Relaxed surfaces of InGa7Sb8 (F-43m)

Miller indices refer to the conventional cell with roughly a = 12.5 Å. A slab's termination, or an adsorbate's site, needn't be the most stable one. Unless it was free, the lattice is the bulk crystal's, which may come from another functional.

A (100) slab with Ga6 beyond the crystal's formula (34 Ga, 4 In and 32 Sb atoms, net moment 2 μB), relaxed in r2SCAN+rVV10:
70
Lattice="12.3171 0 0 0 12.3171 0 0 0 26.6571" pbc="T T F"
Ga 9.719 6.792 7.223
Ga 4.769 1.77 7.362
Ga 11.471 8.441 7.874
Ga 0.644 3.689 8.075
Ga 2.389 5.438 8.065
Ga 6.698 9.938 8.08
Ga 8.464 11.689 8.051
Sb 7.611 1.805 8.365
Sb 1.674 7.923 8.444
Sb 4.345 10.964 8.375
Sb 10.589 4.617 8.559
Sb 1.753 1.432 8.663
Sb 4.728 4.485 8.667
Sb 7.749 7.675 8.846
Sb 10.821 10.829 8.811
In 6.085 0.111 10.124
Ga 9.137 3.039 10.156
In 12.307 6.248 10.181
Ga 3.163 9.383 10.154
Ga 0.094 0.121 10.273
Ga 3.114 3.074 10.321
Ga 6.093 6.124 10.264
Ga 9.255 9.275 10.423
Sb 10.746 1.603 11.719
Sb 4.584 7.761 11.719
Sb 1.599 4.644 11.843
Sb 7.697 4.615 11.761
Sb 1.564 10.792 11.759
Sb 7.692 10.855 11.849
Sb 4.606 1.618 11.939
Sb 10.776 7.769 11.953
Ga 9.238 0.109 13.329
Ga 12.262 3.144 13.265
Ga 9.238 6.106 13.329
Ga 3.079 6.264 13.329
Ga 6.087 9.305 13.273
Ga 3.079 12.291 13.329
Ga 6.214 3.144 13.393
Ga 0.072 9.305 13.384
Sb 1.552 1.618 14.718
Sb 7.7 7.769 14.704
Sb 4.559 4.644 14.814
Sb 10.784 10.855 14.808
Sb 7.729 1.603 14.938
Sb 10.778 4.615 14.896
Sb 1.575 7.761 14.938
Sb 4.595 10.792 14.898
Ga 9.221 9.275 16.234
Ga 3.044 3.074 16.336
Ga 6.064 0.121 16.384
Ga 0.066 6.124 16.393
In 0.073 0.111 16.533
Ga 9.339 3.039 16.501
In 6.169 6.248 16.476
Ga 2.996 9.383 16.504
Sb 10.727 7.675 17.811
Sb 7.655 10.829 17.846
Sb 4.406 1.432 17.994
Sb 1.431 4.485 17.99
Sb 7.886 4.617 18.098
Sb 4.484 7.923 18.213
Sb 10.865 1.805 18.293
Sb 1.813 10.964 18.282
Ga 5.515 3.689 18.582
Ga 3.77 5.438 18.592
Ga 11.778 9.938 18.577
Ga 10.012 11.689 18.606
Ga 7.005 8.441 18.783
Ga 1.39 1.77 19.296
Ga 8.757 6.792 19.434

A (310) slab (42 Ga, 6 In and 48 Sb atoms), relaxed in r2SCAN+rVV10:
96
Lattice="12.3171 0 0 0 19.4751 0 0 0 26.0265" pbc="T T F"
Sb 7.165 0.676 7.19
Sb 7.183 10.235 7.224
Sb 4.977 12.075 7.688
Sb 5.084 2.589 7.853
Sb 10.897 2.749 7.934
Sb 10.847 12.5 7.937
Ga 9.9 5.131 8.051
Ga 9.971 14.923 8.126
In 11.789 6.951 8.513
Ga 6.503 18.097 8.618
Ga 6.492 8.208 8.679
Ga 11.721 16.589 8.729
Sb 1.869 5.61 8.789
Sb 1.714 15.416 8.876
Sb 7.613 15.732 9.02
Ga 9.044 1.215 9.059
Ga 9.038 10.922 9.092
Sb 7.605 5.857 9.159
Ga 3.598 1.214 9.478
Ga 3.531 10.857 9.476
Ga 0.057 3.922 9.874
Ga 0.011 13.591 9.912
In 5.992 13.551 9.906
Ga 6.089 3.782 10.05
Sb 10.504 18.571 9.966
Sb 10.594 8.933 10.077
Sb 4.517 8.607 10.331
Sb 4.511 18.386 10.277
Sb 1.586 2.012 10.956
Ga 2.861 6.61 11.013
Sb 1.533 11.669 11.014
Ga 2.886 16.368 11.041
Ga 9.198 6.885 11.106
Ga 9.11 16.594 11.11
Sb 7.684 1.995 11.19
Sb 7.672 11.714 11.191
Sb 10.797 4.877 11.913
Sb 10.755 14.601 11.911
In 12.228 0.004 11.966
Sb 4.54 4.773 11.959
Ga 12.253 9.744 11.994
Ga 6.118 0.038 12.132
Sb 4.549 14.584 12.073
Ga 6.117 9.785 12.157
Sb 1.451 7.771 12.937
Ga 3.098 2.831 12.989
Ga 9.257 3.012 13.038
Sb 7.681 7.858 13.039
Ga 3.08 12.589 12.993
Ga 9.238 12.729 13.033
Sb 1.523 17.459 12.987
Sb 7.609 17.547 13.089
Ga 12.277 5.804 13.895
Ga 12.276 15.533 13.869
Sb 10.708 10.734 13.954
Ga 6.095 15.574 14.032
Sb 4.638 0.965 14.114
Sb 10.699 1.069 14.068
In 6.069 5.838 14.06
Sb 4.597 10.716 14.115
Sb 1.525 3.848 14.836
Sb 1.514 13.604 14.836
Ga 2.951 8.723 14.917
Ga 3.039 18.432 14.921
Ga 9.044 8.95 14.985
Sb 7.691 13.649 15.013
Ga 9.02 18.708 15.014
Sb 7.745 3.831 15.071
Sb 10.67 6.931 15.75
Sb 10.676 16.711 15.696
Sb 4.435 16.385 15.95
Ga 12.247 2.061 15.977
Sb 4.345 6.746 16.061
Ga 6.169 11.727 16.114
In 12.15 11.766 16.12
Ga 6.215 1.921 16.153
Ga 9.757 4.629 16.548
Ga 9.69 14.461 16.551
Ga 2.88 14.395 16.934
Sb 1.447 19.461 16.868
Ga 2.886 4.628 16.967
Sb 1.454 9.586 17.006
Sb 8.028 0.233 17.237
Sb 7.872 9.901 17.151
Ga 5.563 8.729 17.298
Ga 0.333 17.11 17.348
Ga 0.345 7.22 17.409
In 5.63 18.367 17.514
Ga 3.812 10.394 17.901
Ga 3.741 0.712 17.976
Sb 4.739 3.094 18.092
Sb 4.688 12.818 18.09
Sb 11.242 3.254 18.173
Sb 11.136 13.242 18.338
Sb 1.006 5.166 18.837
Sb 1.024 15.082 18.802

A (311) slab (21 Ga, 3 In and 24 Sb atoms), relaxed in r2SCAN+rVV10 with the first 16 atoms held:
48
Lattice="8.7095 0 0 -4.3548 14.4431 0 0 0 24.1066" pbc="T T F"
Sb 4.355 2.626 10.9
Sb 0 2.716 10.884
Sb -2.177 9.848 10.899
Sb 2.177 9.848 10.899
In 0 0 11.364
Ga 4.355 0.001 11.362
Ga 2.179 7.223 11.365
Ga 6.53 7.223 11.365
Sb 0 6.52 12.677
Sb 4.355 6.564 12.757
Sb -2.103 13.764 12.804
Sb 2.103 13.764 12.804
Ga 0 3.938 13.223
Ga 4.355 3.939 13.221
Ga -2.179 11.159 13.22
Ga 2.179 11.159 13.22
Sb 5.178 9.499 6.913
Sb -0.624 9.302 7.047
Sb 7.239 2.044 7.054
Sb 1.465 2.057 7.069
In 4.391 7.065 7.928
Ga -2.307 14.204 8.134
Ga 2.286 14.196 8.123
Ga -0.186 6.998 8.164
Sb 2.073 5.929 8.985
Sb 4.342 12.853 8.983
Sb -0.01 13.158 8.989
Sb 6.495 5.713 9.122
Ga 2.135 3.202 9.429
Ga 4.402 10.224 9.423
Ga -0.038 10.413 9.44
Ga 6.562 3.065 9.454
Sb 2.164 3.187 14.554
Sb 6.546 3.266 14.56
Sb -0.009 10.479 14.571
Sb 4.362 10.474 14.576
Ga 2.22 0.529 15.188
Ga 6.492 0.673 15.191
Ga 4.313 7.86 15.197
In 0.001 7.678 15.256
Ga 3.081 5.032 16.198
Ga 5.571 5.073 16.227
Ga 0.895 12.375 16.163
Ga 3.404 12.364 16.172
Sb 0.011 0.261 16.652
Sb 4.344 0.274 16.758
Sb 2.268 7.384 16.848
Sb 6.405 7.432 16.814

A (210) slab (28 Ga, 4 In and 32 Sb atoms), relaxed in r2SCAN+rVV10 with the first 20 atoms held:
64
Lattice="12.3171 0 0 -6.1586 13.771 0 0 0 25.3577" pbc="T T F"
Sb -1.592 10.305 11.231
Sb 1.539 3.443 11.302
Sb 7.751 3.372 11.326
Sb 4.619 10.328 11.303
Ga 0.002 1.377 11.991
Ga 6.156 1.377 11.991
Ga -3.079 8.262 11.993
Ga 3.079 8.264 11.988
Sb -1.539 6.197 12.678
Sb 4.566 6.22 12.75
Sb -4.619 13.082 12.679
Sb 1.592 13.153 12.656
Ga 3.079 4.129 13.367
Ga 9.238 4.133 13.369
In 0 11.017 13.368
Ga 6.159 11.017 13.368
Sb 10.725 2.042 13.986
Sb 4.619 2.066 14.057
Sb 1.592 8.881 14.08
Sb 7.698 8.952 14.056
Sb -2.066 9.594 7.303
Sb 4.079 9.482 7.375
Sb 4.516 4.774 8.076
Sb -1.401 4.929 8.299
In 1.425 0.682 8.404
Ga 3.343 7.144 8.411
Ga -2.706 7.275 8.426
Sb -4.219 11.43 8.356
Sb 1.962 11.357 8.354
Ga 7.578 0.458 8.64
Ga -0.059 9.74 9.154
Ga 6.103 9.771 9.174
Ga 3.26 2.786 9.367
Ga 9.674 2.939 9.564
Sb 4.808 0.617 9.823
Sb 10.98 0.624 9.78
Sb 1.339 7.591 10.01
Sb 7.546 7.655 9.953
In 5.976 5.385 10.444
Ga -0.085 5.443 10.581
Ga -3.052 12.403 10.599
Ga 3.121 12.387 10.587
Ga 0.053 6.858 14.743
Ga 2.942 0.09 14.826
Ga 9.157 0.057 14.793
Ga 6.198 6.897 14.765
Sb 4.436 11.675 15.365
Sb -1.819 11.718 15.474
Sb 7.896 4.896 15.553
Sb 1.82 4.982 15.579
Ga 6.529 2.608 15.817
In 0.276 2.653 16.008
Ga -3.167 9.513 16.196
Ga 3.051 9.51 16.185
Ga -1.661 5.05 16.766
Ga 4.549 5.004 16.779
Ga 6.494 11.998 16.927
Ga 0.321 12.062 16.893
Sb 7.812 0.61 17.042
Sb -1.13 7.892 16.959
Sb 5.034 7.87 17.01
Sb 1.701 0.501 17.172
Sb 1.011 9.739 17.976
Sb 7.151 9.68 18.031

A (531) slab (35 Ga, 5 In and 40 Sb atoms), relaxed in r2SCAN+rVV10 with the first 28 atoms held:
80
Lattice="15.0853 0 0 -2.5142 14.8743 0 0 0 24.7413" pbc="T T F"
Ga 3.772 1.912 10.552
Ga 11.315 1.915 10.553
Ga 2.516 9.349 10.555
Ga 10.057 9.35 10.553
Sb 8.843 1.408 11.325
Sb 7.544 8.925 11.334
Sb 0 8.968 11.254
Sb 1.3 1.538 11.396
Ga -0.002 3.825 11.593
In 7.543 3.825 11.594
Ga -1.258 11.263 11.596
Ga 6.285 11.26 11.595
Sb 4.943 3.385 12.402
Sb 12.571 3.399 12.376
Sb 3.771 10.838 12.375
Sb 11.314 10.836 12.375
Ga 3.772 5.739 12.635
Ga 11.315 5.736 12.633
Ga 2.514 13.174 12.635
Ga 10.059 13.174 12.637
Sb 7.543 12.793 13.336
Sb 1.3 5.232 13.407
Sb 0.001 12.75 13.416
Sb 8.843 5.363 13.478
Ga 1.256 0.21 13.677
Ga 8.799 0.213 13.678
In 0 7.65 13.676
Ga 7.541 7.65 13.675
In 5.362 9.99 7.112
Sb -0.5 9.014 7.248
Sb 8.091 1.579 7.31
Sb 2.071 10.276 8.039
Sb 10.719 2.798 8.052
Sb 3.776 2.971 8.098
Sb 10.086 10.37 8.074
Ga 6.391 3.344 8.197
Ga 12.738 10.676 8.15
Ga 13.571 2.813 8.643
In 0.03 0.524 8.969
Ga 9.985 5.154 8.978
Ga 2.702 5.138 9.098
Ga 6.216 8 9.14
Sb 6.201 12.313 9.133
Ga 1.246 12.538 9.05
Ga 8.853 12.5 9.069
Sb 0.064 5.072 9.194
Sb 7.412 5.512 9.206
Sb -1.336 12.757 9.342
Ga -1.095 7.482 9.396
Ga 5.223 14.822 9.421
Sb 11.42 7.013 10.246
Sb 3.907 7.101 10.346
Sb 2.635 14.449 10.258
Sb 10.116 14.467 10.296
Sb 12.467 7.264 14.43
Sb 4.938 7.438 14.375
Sb 3.764 14.724 14.378
Sb 11.241 14.849 14.361
Ga 4.994 2.15 14.742
Ga 11.254 9.593 14.735
Ga 12.257 2.271 14.814
Ga 3.435 9.78 14.844
Ga 0.76 3.58 15.484
In 7.019 11.103 15.602
Sb 2.562 1.396 15.658
Sb 8.874 8.768 15.698
Sb 9.898 1.592 15.757
Ga 8.814 4.075 15.782
Ga -0.013 11.585 15.783
Ga 5.504 5.479 15.905
Sb 1.116 9.138 15.881
Ga 11.774 12.903 15.925
Ga 11.967 5.612 16.373
Ga 3.127 13.158 16.363
Sb 6.347 3.311 16.794
Sb 13.542 3.5 16.84
Sb 12.624 10.735 16.796
Sb 4.56 11 16.973
Sb 0.751 13.75 17.342
Sb 9.598 6.215 17.37

A (310) slab (42 Ga, 6 In and 48 Sb atoms), relaxed in r2SCAN+rVV10:
96
Lattice="12.3171 0 0 0 19.4751 0 0 0 26.0295" pbc="T T F"
Sb 7.128 4.598 7.223
Sb 0.995 4.395 7.304
Sb 4.031 16.226 7.694
Sb 11.231 6.377 7.881
Ga 1.569 17.158 7.998
Ga 4.102 8.917 8.097
Sb 11.12 16.993 8.055
Sb 4.966 6.375 8.229
Ga 6.519 2.45 8.646
Ga 0.136 2.356 8.68
Ga 5.798 10.627 8.72
In 1.11 12.409 8.736
Sb 7.758 0.089 8.756
Sb 8.059 9.438 8.903
Ga 9.168 5.028 9.013
Sb 1.66 9.572 8.993
Ga 2.938 4.843 9.133
Sb 1.51 0.149 9.187
Ga 2.917 14.394 9.216
Ga 9.952 15.013 9.393
In 5.805 17.619 9.629
Ga 12.309 7.629 9.968
Sb 10.832 12.621 10
Sb 10.344 2.852 10.075
Ga 6.307 7.768 10.142
Sb 4.644 12.541 10.13
Sb 4.483 2.961 10.23
Ga 12.261 17.736 10.344
Sb 7.717 15.669 10.768
Ga 8.983 0.796 11.04
Ga 9.201 10.654 10.963
Sb 1.643 5.926 11.126
Ga 3.011 10.626 11.125
Ga 3.114 0.913 11.168
Sb 7.792 5.837 11.154
Sb 1.464 15.613 11.178
In 12.256 3.846 11.949
Sb 10.857 8.772 11.903
Ga 6.289 13.658 11.885
Sb 4.614 8.695 11.99
Ga 6.143 3.951 12.098
Ga 12.201 13.663 12.071
Sb 4.534 18.399 12.062
Sb 10.713 18.579 12.247
Sb 7.769 11.747 12.929
Ga 9.132 16.565 12.893
Sb 7.601 1.923 13.016
Ga 9.355 6.879 12.977
Sb 1.442 11.71 13.013
Sb 1.611 1.886 13.101
Ga 3.196 6.754 13.052
Ga 2.974 16.543 13.137
Sb 4.555 14.528 13.782
Ga 12.302 9.681 13.931
Sb 10.773 4.937 14.04
Sb 10.692 14.709 13.967
Ga 6.043 19.444 13.959
Sb 4.698 4.86 14.126
In 6.097 9.786 14.08
Ga 0.131 19.45 14.145
Ga 9.17 3.006 14.905
Sb 7.802 7.707 14.904
Sb 1.634 7.796 14.875
Ga 9.272 12.72 14.861
Sb 7.622 17.495 14.852
Ga 2.825 12.836 14.989
Ga 3.042 2.978 15.067
Sb 1.559 17.439 15.261
Ga 6.103 15.372 15.685
Sb 10.641 10.671 15.799
Sb 10.802 1.092 15.899
Ga 0.149 5.864 15.888
Sb 4.673 1.011 16.03
Sb 4.185 10.78 15.954
Ga 6.15 6.004 16.062
In 11.964 15.489 16.401
Ga 3.794 18.094 16.637
Sb 7.669 13.484 16.842
Ga 9.076 18.714 16.813
Ga 9.096 8.79 16.896
Sb 7.819 4.06 17.036
Ga 3.009 8.604 17.017
Sb 1.901 4.195 17.126
In 7.269 1.224 17.293
Ga 11.956 3.006 17.309
Ga 6.295 11.277 17.349
Sb 1.599 13.543 17.273
Ga 0.36 11.183 17.383
Sb 11.125 7.257 17.8
Ga 10.26 4.716 17.932
Ga 7.727 15.949 18.031
Sb 4.961 16.115 17.975
Sb 5.073 7.256 18.149
Sb 10.189 16.881 18.336
Sb 7.153 9.238 18.725
Sb 0.969 9.035 18.806
